Relaxed structures: Bi(0001) on W2C(111) (ζ-Fe2N structure)

The metal film is strained to fit the substrate, and the learned potential PET-MAD placed it. DFT then relaxed the substrate's upper half and the film's two nearest planes, with the rest of the film rigid.

The strained film alone (48 Bi atoms), relaxed in r2SCAN+rVV10:
48
Lattice="-3.1639 6.9967 0 -17.874 -6.9967 0 0 0 30.6415" pbc="T T F"
Bi -12.068 -2.072 14.839
Bi -15.851 -1.175 14.985
Bi -7.542 -1.141 15.082
Bi -16.059 -5.454 15.175
Bi -5.844 2.233 15.249
Bi -1.954 4.036 15.25
Bi -2.31 -0.381 15.278
Bi -14.755 1.287 16.401
Bi -8.526 1.334 16.445
Bi -9.667 -2.87 16.521
Bi -14.387 -3.268 16.625
Bi -11.885 0.299 16.671
Bi -18.264 -0.877 16.801
Bi -5.019 -0.211 16.801
Bi -18.631 -5.23 16.878
Bi -4.452 4.324 16.98
Bi -16.663 -3.387 19.31
Bi -12.194 -1.638 19.31
Bi -20.479 -0.764 19.31
Bi -7.726 0.111 19.31
Bi -16.011 0.986 19.31
Bi -3.257 1.86 19.31
Bi -11.542 2.735 19.31
Bi -7.074 4.484 19.31
Bi -15.608 -5.72 20.923
Bi -11.14 -3.97 20.923
Bi -19.424 -3.096 20.923
Bi -6.671 -2.221 20.923
Bi -14.956 -1.347 20.923
Bi -2.203 -0.472 20.923
Bi -10.487 0.403 20.923
Bi -6.019 2.152 20.923
Bi -18.37 -5.428 23.321
Bi -13.901 -3.679 23.321
Bi -9.433 -1.93 23.321
Bi -17.717 -1.055 23.321
Bi -4.964 -0.18 23.321
Bi -13.249 0.694 23.321
Bi -8.78 2.443 23.321
Bi -4.312 4.192 23.321
Bi -16.663 -3.387 24.934
Bi -12.194 -1.638 24.934
Bi -20.479 -0.764 24.934
Bi -7.726 0.111 24.934
Bi -16.011 0.986 24.934
Bi -3.257 1.86 24.934
Bi -11.542 2.735 24.934
Bi -7.074 4.484 24.934

The substrate's slab alone (36 C and 72 W atoms), relaxed in r2SCAN+rVV10:
108
Lattice="-3.1639 6.9967 0 -17.874 -6.9967 0 0 0 30.6415" pbc="T T F"
C -17.311 -2.426 5.5
C -10.298 -2.426 5.5
C -6.449 4.571 5.5
C -15.671 -5.731 5.622
W -17.538 -0.291 5.623
W -10.526 -0.291 5.623
W -3.513 -0.291 5.623
C -11.822 1.266 5.622
C -4.809 1.266 5.622
W -15.232 -2.286 5.773
W -8.219 -2.286 5.773
W -4.371 4.711 5.773
W -19.304 -2.539 6.158
W -12.291 -2.539 6.158
W -8.442 4.457 6.158
C -12.141 -4.617 6.342
C -13.76 -0.995 6.308
C -6.747 -0.995 6.308
C -8.292 2.38 6.342
C -1.279 2.38 6.342
C -2.898 6.001 6.308
W -17.055 -4.396 6.373
W -13.206 2.601 6.373
W -6.193 2.601 6.373
W -14.212 -4.628 6.717
W -10.363 2.369 6.717
W -3.351 2.369 6.717
W -15.243 0.372 6.924
W -8.231 0.372 6.924
W -1.218 0.372 6.924
W -19.361 0.063 7.44
W -12.348 0.063 7.44
W -5.336 0.063 7.44
W -17.068 -1.857 7.73
W -10.055 -1.857 7.73
W -6.206 5.139 7.73
W -14.243 -2.066 8.267
W -7.23 -2.066 8.267
W -3.382 4.931 8.267
W -19.026 -3.975 8.517
W -12.014 -3.975 8.517
W -8.165 3.022 8.517
C -14.095 -4.141 8.732
C -15.679 -0.592 8.719
C -8.666 -0.592 8.719
C -1.654 -0.592 8.719
C -10.246 2.855 8.732
C -3.234 2.855 8.732
W -16.177 -4.27 8.983
W -12.328 2.727 8.983
W -5.315 2.727 8.983
W -17.092 0.824 9.302
W -10.08 0.824 9.302
W -3.067 0.824 9.302
C -17.597 -2.795 9.532
C -10.584 -2.795 9.532
C -19.178 0.703 9.532
C -12.166 0.703 9.532
C -5.153 0.703 9.532
C -6.735 4.201 9.532
W -18.104 -6.43 9.735
W -14.255 0.566 9.735
W -7.242 0.566 9.735
W -19.054 -1.366 10.058
W -12.042 -1.366 10.058
W -5.029 -1.366 10.058
W -16.108 -1.699 10.5
W -9.096 -1.699 10.5
W -5.247 5.298 10.5
W -13.905 -3.452 10.734
W -10.057 3.545 10.734
W -3.044 3.545 10.734
W -18.136 -3.794 11.276
W -11.123 -3.794 11.276
W -7.274 3.203 11.276
W -15.86 -5.723 11.575
W -12.011 1.274 11.575
W -4.999 1.274 11.575
C -17.958 -5.906 11.737
C -14.109 1.091 11.737
C -7.097 1.091 11.737
W -16.236 0.985 11.979
W -9.223 0.985 11.979
W -2.211 0.985 11.979
W -13.942 -0.988 12.225
W -6.929 -0.988 12.225
W -3.081 6.008 12.225
W -18.163 -1.237 12.557
W -11.15 -1.237 12.557
W -4.137 -1.237 12.557
C -16.051 -0.971 12.636
C -9.038 -0.971 12.636
C -5.189 6.026 12.636
C -14.469 -4.596 12.687
C -10.62 2.401 12.687
C -3.607 2.401 12.687
W -15.902 -3.05 12.847
W -8.89 -3.05 12.847
W -5.041 3.946 12.847
W -12.995 -3.304 13.255
W -9.146 3.693 13.255
W -2.133 3.693 13.255
C -17.912 -3.099 13.54
C -10.899 -3.099 13.54
C -7.051 3.898 13.54
W -17.797 -5.102 13.555
W -13.948 1.894 13.555
W -6.936 1.894 13.555

The strained film alone (48 Bi atoms), relaxed in r2SCAN+rVV10:
48
Lattice="-3.1639 6.9967 0 -17.874 -6.9967 0 0 0 30.6415" pbc="T T F"
Bi -17.493 -3.703 15.76
Bi -13.024 -1.954 15.76
Bi -8.556 -0.205 15.76
Bi -16.84 0.67 15.76
Bi -4.087 1.545 15.76
Bi -12.372 2.419 15.76
Bi -7.903 4.168 15.76
Bi -3.435 5.918 15.76
Bi -16.403 -6.077 17.331
Bi -11.935 -4.328 17.331
Bi -7.466 -2.578 17.331
Bi -15.751 -1.704 17.331
Bi -2.998 -0.829 17.331
Bi -11.282 0.045 17.331
Bi -6.814 1.794 17.331
Bi -2.345 3.544 17.331
Bi -14.448 -4.128 19.775
Bi -9.979 -2.378 19.775
Bi -18.264 -1.504 19.775
Bi -5.511 -0.629 19.775
Bi -13.795 0.245 19.775
Bi -1.042 1.12 19.775
Bi -9.327 1.995 19.775
Bi -4.858 3.744 19.775
Bi -17.209 -3.836 21.388
Bi -12.741 -2.087 21.388
Bi -8.272 -0.338 21.388
Bi -16.557 0.537 21.388
Bi -3.804 1.412 21.388
Bi -12.088 2.286 21.388
Bi -7.62 4.035 21.388
Bi -3.151 5.784 21.388
Bi -16.155 -6.168 23.786
Bi -11.686 -4.419 23.786
Bi -7.217 -2.67 23.786
Bi -15.502 -1.795 23.786
Bi -2.749 -0.921 23.786
Bi -11.034 -0.046 23.786
Bi -6.565 1.703 23.786
Bi -2.097 3.452 23.786
Bi -14.448 -4.128 25.399
Bi -9.979 -2.378 25.399
Bi -18.264 -1.504 25.399
Bi -5.511 -0.629 25.399
Bi -13.795 0.245 25.399
Bi -1.042 1.12 25.399
Bi -9.327 1.995 25.399
Bi -4.858 3.744 25.399
